Relaxed structures from a DFT study of an adlayer of (CH3)3CN on Mo/Si-terminated tetragonal MoSi2(110)

They can include metastable forms and reference structures, such as a clean host or a free molecule. Learned potentials proposed many of the starting structures, and made any amorphous part.

A slab (C20H45Mo28N5Si56), relaxed in rev-vdW-DF2 with the first 42 atoms held:
154
Lattice="12.0174 0 0 -6.0044 10.4182 0 0 0 25" pbc="T T F"
Si 10.746 0.245 6
Mo 8.155 0.744 6
Si 5.564 1.243 6
Si 3.021 1.733 6
Mo 0.43 2.232 6
Si 9.857 2.732 6
Si 7.314 3.222 6
Mo 4.723 3.721 6
Si 2.132 4.22 6
Si -0.411 4.71 6
Mo -3.002 5.209 6
Si 6.424 5.708 6
Si 3.881 6.198 6
Mo 1.29 6.697 6
Si -1.301 7.197 6
Si -3.844 7.686 6
Mo 5.583 8.186 6
Si 2.992 8.685 6
Si 0.449 9.175 6
Mo -2.142 9.674 6
Si -4.733 10.173 6
Mo 0 0 8.274
Si 9.426 0.499 8.274
Si 6.884 0.989 8.274
Mo 4.293 1.488 8.274
Si 1.702 1.988 8.274
Si -0.841 2.477 8.274
Mo 8.585 2.977 8.274
Si 5.994 3.476 8.274
Si 3.451 3.966 8.274
Mo 0.86 4.465 8.274
Si -1.731 4.964 8.274
Si 7.744 5.454 8.274
Mo 5.153 5.953 8.274
Si 2.562 6.452 8.274
Si 0.019 6.942 8.274
Mo -2.572 7.441 8.274
Si 6.854 7.941 8.274
Si 4.312 8.431 8.274
Mo 1.721 8.93 8.274
Si -0.871 9.429 8.274
Si -3.413 9.919 8.274
Si 10.752 0.242 10.527
Mo 8.155 0.732 10.55
Si 5.565 1.251 10.538
Mo 0.436 2.264 10.535
Mo 4.729 3.755 10.548
Si -0.399 4.705 10.487
Si 6.408 5.712 10.501
Mo 5.579 8.152 10.548
Si 0.449 9.166 10.529
Si -4.739 10.173 10.527
Si 3.028 1.74 10.563
Si 9.851 2.726 10.561
Si 7.317 3.219 10.568
Si 2.134 4.216 10.57
Mo 9.013 5.21 10.558
Si 3.882 6.201 10.574
Mo 1.283 6.661 10.553
Si -1.309 7.197 10.573
Si -3.844 7.685 10.581
Si 2.99 8.676 10.564
Mo -2.142 9.677 10.558
Mo 0.003 0.007 12.676
Mo 4.33 1.572 12.699
Mo 8.598 3.026 12.711
Si -1.659 4.956 12.731
Mo -2.589 7.407 12.737
Mo 1.68 8.852 12.691
Si 9.459 0.499 12.815
Si 6.894 1.027 12.83
Si 1.688 1.932 12.795
Si -0.861 2.415 12.799
Si 6.02 3.457 12.839
Si 3.505 3.953 12.803
Si 7.679 5.463 12.766
Si 2.513 6.482 12.812
Si -0.009 6.978 12.832
Si 6.875 8.011 12.848
Si 4.324 8.5 12.814
Si -0.856 9.425 12.82
Si -3.438 9.915 12.815
Mo 0.864 4.43 13.114
Mo 5.133 6.013 13.178
N 9.019 5.051 13.977
N 8.294 1.153 14.093
N -2.226 9.277 14.087
H 2.113 9.009 14.735
H 3.473 1.37 14.787
N 0.943 4.271 14.889
N 5.036 6.184 14.953
H 5.21 0.921 15.082
H 0.519 9.834 15.085
H 9.399 2.872 15.381
C 1.547 9.699 15.419
H 4.23 10.097 15.409
H -4.372 10.294 15.415
C 8.268 0.626 15.495
C 4.182 0.82 15.451
H 3.16 3.083 15.489
H -1.122 3.814 15.469
C 9.086 4.978 15.46
C -2.251 9.774 15.501
H 7.121 4.07 15.589
H -1.192 6.255 15.621
H -2.759 7.106 15.597
H 0.815 1.813 15.693
H 3.449 8.161 15.693
C -2.148 3.744 15.841
H 7.144 5.823 15.777
H 5.818 8.545 15.76
H 3.252 4.771 15.931
H 2.666 6.6 15.94
C 9.682 0.39 16.04
H 6.625 2.002 15.952
C 7.685 4.908 16.021
C -2.233 6.218 15.973
H -0.643 8.331 15.967
H -4.012 8.658 15.989
C -3.678 9.696 16.026
H 10.272 1.309 16.076
C 2.826 3.813 16.229
C 1.3 3.872 16.235
C 4.837 6.677 16.309
C 3.431 7.28 16.335
H 4.131 1.316 16.431
H 1.526 9.168 16.382
C 7.471 1.522 16.462
C -1.326 9.013 16.484
C 0.779 2.462 16.581
C 5.801 7.835 16.599
H 6.814 7.459 16.776
H 8.091 2.309 16.899
H 9.883 3.62 16.936
H -0.249 2.478 16.957
H 5.237 4.61 17
H 1.083 5.913 17.012
H 7.722 4.786 17.114
H -2.233 6.241 17.075
H -0.724 9.723 17.068
H -3.728 10.047 17.069
H 3.616 10.395 17.06
H 3.204 3.524 17.221
H -1.912 8.426 17.199
H 7.072 0.916 17.291
C 0.812 4.886 17.288
H 1.414 2.019 17.364
H -0.276 4.839 17.412
C 5.027 5.598 17.42
H 3.16 7.589 17.358
H 5.479 8.367 17.509
H 4.127 5.519 18.044
H 5.865 5.871 18.076
H 1.277 4.651 18.259

A slab (C20H45Mo28N5Si56), relaxed in rev-vdW-DF2 with the first 42 atoms held:
154
Lattice="12.0174 0 0 -6.0044 10.4182 0 0 0 25" pbc="T T F"
Si 10.746 0.245 6
Mo 8.155 0.744 6
Si 5.564 1.243 6
Si 3.021 1.733 6
Mo 0.43 2.232 6
Si 9.857 2.732 6
Si 7.314 3.222 6
Mo 4.723 3.721 6
Si 2.132 4.22 6
Si -0.411 4.71 6
Mo -3.002 5.209 6
Si 6.424 5.708 6
Si 3.881 6.198 6
Mo 1.29 6.697 6
Si -1.301 7.197 6
Si -3.844 7.686 6
Mo 5.583 8.186 6
Si 2.992 8.685 6
Si 0.449 9.175 6
Mo -2.142 9.674 6
Si -4.733 10.173 6
Mo 0 0 8.274
Si 9.426 0.499 8.274
Si 6.884 0.989 8.274
Mo 4.293 1.488 8.274
Si 1.702 1.988 8.274
Si -0.841 2.477 8.274
Mo 8.585 2.977 8.274
Si 5.994 3.476 8.274
Si 3.451 3.966 8.274
Mo 0.86 4.465 8.274
Si -1.731 4.964 8.274
Si 7.744 5.454 8.274
Mo 5.153 5.953 8.274
Si 2.562 6.452 8.274
Si 0.019 6.942 8.274
Mo -2.572 7.441 8.274
Si 6.854 7.941 8.274
Si 4.312 8.431 8.274
Mo 1.721 8.93 8.274
Si -0.871 9.429 8.274
Si -3.413 9.919 8.274
Mo 8.138 0.755 10.524
Si 9.848 2.723 10.503
Si 7.299 3.218 10.544
Mo 4.73 3.751 10.534
Mo 9.003 5.202 10.528
Si 3.901 6.196 10.512
Si -1.305 7.178 10.526
Mo 5.573 8.159 10.541
Si 0.455 9.176 10.539
Si -4.736 10.175 10.539
Si 10.739 0.246 10.564
Si 5.546 1.263 10.591
Si 3.029 1.746 10.568
Mo 0.423 2.211 10.551
Si 2.132 4.203 10.571
Si -0.402 4.699 10.566
Si 6.422 5.722 10.566
Mo 1.315 6.692 10.58
Si -3.84 7.684 10.552
Si 2.991 8.694 10.56
Mo -2.139 9.675 10.581
Si -0.946 2.54 12.748
Mo 8.57 2.992 12.662
Mo 0.858 4.447 12.71
Mo -2.566 7.339 12.685
Mo 1.718 8.977 12.694
Mo -5.978 10.388 12.697
Si 9.409 0.512 12.814
Si 6.854 0.836 12.768
Mo 4.288 1.53 12.777
Si 6 3.694 12.761
Si 3.418 3.924 12.847
Si -1.719 4.924 12.82
Si 7.824 5.437 12.826
Si 2.609 6.405 12.795
Si -0.026 6.966 12.806
Si 6.889 8.005 12.755
Si 4.302 8.547 12.805
Si 1.72 1.981 12.887
Si -0.862 9.392 12.865
Si -3.432 9.96 12.855
Mo 5.202 6.073 13.292
N 6.491 2.28 13.837
N 1.226 6.34 14.011
N 0.264 2.341 14.092
N -2.067 10.061 14.125
H -1.955 7.494 14.684
H -3.715 7.992 14.979
N 5.403 6.235 15.072
H 6.021 10.393 15.13
H 10.364 0.597 15.241
H 8.265 3.709 15.244
H 9.875 2.82 15.287
C -2.682 8.046 15.343
H 1.605 8.548 15.286
C 6.578 2.337 15.358
H 1.774 4.303 15.422
H 7.091 0.202 15.46
H 4.498 1.669 15.508
C -0.12 2.118 15.541
H 6.691 4.467 15.526
H 3.245 5.287 15.495
H -0.705 5.77 15.529
C 1.373 6.393 15.487
H 3.124 7.657 15.493
C -2.24 9.502 15.504
H 1.821 0.015 15.63
H 8.452 1.301 15.625
C 11.373 0.689 15.667
H 4.729 3.416 15.659
C 7.304 3.597 15.766
C 2.083 7.707 15.827
H 6.4 8.608 15.779
H -0.122 9.132 15.817
C 7.396 1.159 15.886
C 5.159 2.439 15.926
C -1.285 3.017 15.939
H -1.031 4.075 15.861
C 2.221 5.192 15.876
H 2.009 2.369 16.045
H 7.819 6.155 16.074
H 4.656 8.572 16.072
C 0.006 6.305 16.171
H -2.635 7.496 16.29
C -3.322 10.237 16.276
C 5.704 6.684 16.436
H -0.406 7.291 16.371
C 5.622 8.207 16.437
C -0.978 9.552 16.352
C 1.03 2.364 16.537
H 5.266 0.153 16.652
H 11.325 0.38 16.722
H 3.058 0.768 16.666
H 7.5 3.564 16.848
C 7.137 6.316 16.913
H 2.056 7.941 16.905
H 7.316 1.112 16.984
H 5.176 2.355 17.026
H -1.576 2.8 16.981
H 0.9 3.324 17.045
H 2.256 5.059 16.965
H 0.079 5.774 17.132
H -3.66 9.631 17.132
H 1.035 1.586 17.312
H -1.137 8.971 17.275
H 3.742 6.54 17.427
H 4.691 5.027 17.454
H 7.134 5.417 17.537
C 4.748 6.123 17.506
H 7.523 7.142 17.528
H 5.787 8.594 17.455
H 5.151 6.399 18.494

A slab (C20H45Mo28N5Si56), relaxed in rev-vdW-DF2 with the first 42 atoms held:
154
Lattice="12.0174 0 0 -6.0044 10.4182 0 0 0 25" pbc="T T F"
Si 10.746 0.245 6
Mo 8.155 0.744 6
Si 5.564 1.243 6
Si 3.021 1.733 6
Mo 0.43 2.232 6
Si 9.857 2.732 6
Si 7.314 3.222 6
Mo 4.723 3.721 6
Si 2.132 4.22 6
Si -0.411 4.71 6
Mo -3.002 5.209 6
Si 6.424 5.708 6
Si 3.881 6.198 6
Mo 1.29 6.697 6
Si -1.301 7.197 6
Si -3.844 7.686 6
Mo 5.583 8.186 6
Si 2.992 8.685 6
Si 0.449 9.175 6
Mo -2.142 9.674 6
Si -4.733 10.173 6
Mo 0 0 8.274
Si 9.426 0.499 8.274
Si 6.884 0.989 8.274
Mo 4.293 1.488 8.274
Si 1.702 1.988 8.274
Si -0.841 2.477 8.274
Mo 8.585 2.977 8.274
Si 5.994 3.476 8.274
Si 3.451 3.966 8.274
Mo 0.86 4.465 8.274
Si -1.731 4.964 8.274
Si 7.744 5.454 8.274
Mo 5.153 5.953 8.274
Si 2.562 6.452 8.274
Si 0.019 6.942 8.274
Mo -2.572 7.441 8.274
Si 6.854 7.941 8.274
Si 4.312 8.431 8.274
Mo 1.721 8.93 8.274
Si -0.871 9.429 8.274
Si -3.413 9.919 8.274
Si 10.753 0.242 10.527
Mo 8.155 0.732 10.55
Si 5.565 1.251 10.538
Mo 0.436 2.264 10.534
Mo 4.73 3.755 10.548
Si -0.398 4.705 10.486
Si 6.408 5.712 10.502
Mo 5.579 8.152 10.548
Si 0.45 9.166 10.528
Si -4.739 10.173 10.527
Si 3.028 1.74 10.563
Si 9.852 2.726 10.561
Si 7.317 3.219 10.568
Si 2.134 4.216 10.57
Mo 9.013 5.21 10.558
Si 3.882 6.201 10.574
Mo 1.284 6.661 10.552
Si -1.309 7.197 10.573
Si -3.844 7.685 10.581
Si 2.99 8.676 10.564
Mo -2.142 9.677 10.558
Mo 0.004 0.007 12.676
Mo 4.33 1.573 12.699
Mo 8.598 3.026 12.711
Si -1.659 4.957 12.73
Mo -2.588 7.408 12.736
Mo 1.681 8.853 12.69
Si 9.459 0.498 12.815
Si 6.894 1.028 12.831
Si 1.688 1.933 12.794
Si -0.861 2.415 12.799
Si 6.02 3.457 12.839
Si 3.506 3.953 12.804
Si 7.679 5.463 12.767
Si 2.513 6.482 12.811
Si -0.009 6.979 12.832
Si 6.876 8.011 12.848
Si 4.324 8.5 12.814
Si -0.856 9.426 12.82
Si -3.438 9.915 12.815
Mo 0.864 4.43 13.115
Mo 5.134 6.013 13.179
N 9.02 5.051 13.977
N 8.294 1.153 14.093
N -2.226 9.276 14.086
H 2.109 9.01 14.736
H 3.458 1.366 14.795
N 0.944 4.269 14.889
N 5.036 6.184 14.954
H 5.199 0.925 15.085
H 0.517 9.836 15.085
H 9.392 2.87 15.383
C 1.544 9.7 15.42
H 4.227 10.096 15.412
H -4.377 10.281 15.414
C 8.265 0.627 15.495
C 4.171 0.818 15.455
H 3.162 3.084 15.487
H -1.124 3.805 15.468
C 9.091 4.978 15.46
C -2.255 9.77 15.502
H 7.119 4.086 15.594
H -1.178 6.244 15.618
H -2.739 7.106 15.592
H 0.813 1.811 15.691
H 3.442 8.155 15.691
C -2.15 3.74 15.841
H 7.158 5.84 15.784
H 5.812 8.547 15.766
H 6.623 2.004 15.948
H 3.252 4.769 15.935
H 2.664 6.592 15.935
C 9.679 0.39 16.041
C 7.691 4.919 16.025
C -2.22 6.214 15.97
H -0.643 8.329 15.968
H -4.011 8.643 15.977
C -3.681 9.682 16.023
H 10.271 1.308 16.079
C 2.827 3.811 16.229
C 1.301 3.869 16.235
C 4.834 6.675 16.311
C 3.425 7.274 16.333
H 4.119 1.31 16.438
H 1.523 9.17 16.382
C 7.467 1.523 16.46
C -1.326 9.011 16.485
C 0.78 2.458 16.58
C 5.792 7.837 16.605
H 6.805 7.466 16.791
H 8.086 2.309 16.901
H 9.883 3.618 16.936
H -0.247 2.475 16.958
H 5.235 4.608 17
H 1.081 5.909 17.015
H 7.73 4.796 17.118
H -2.219 6.24 17.072
H -0.724 9.724 17.065
H -3.737 10.025 17.069
H 3.611 10.394 17.061
H 3.205 3.518 17.22
H -1.91 8.425 17.202
H 7.065 0.917 17.288
C 0.813 4.88 17.291
H 1.416 2.014 17.36
H -0.274 4.831 17.418
C 5.024 5.596 17.421
H 3.15 7.581 17.355
H 5.461 8.368 17.513
H 4.124 5.516 18.045
H 5.862 5.869 18.077
H 1.282 4.646 18.26
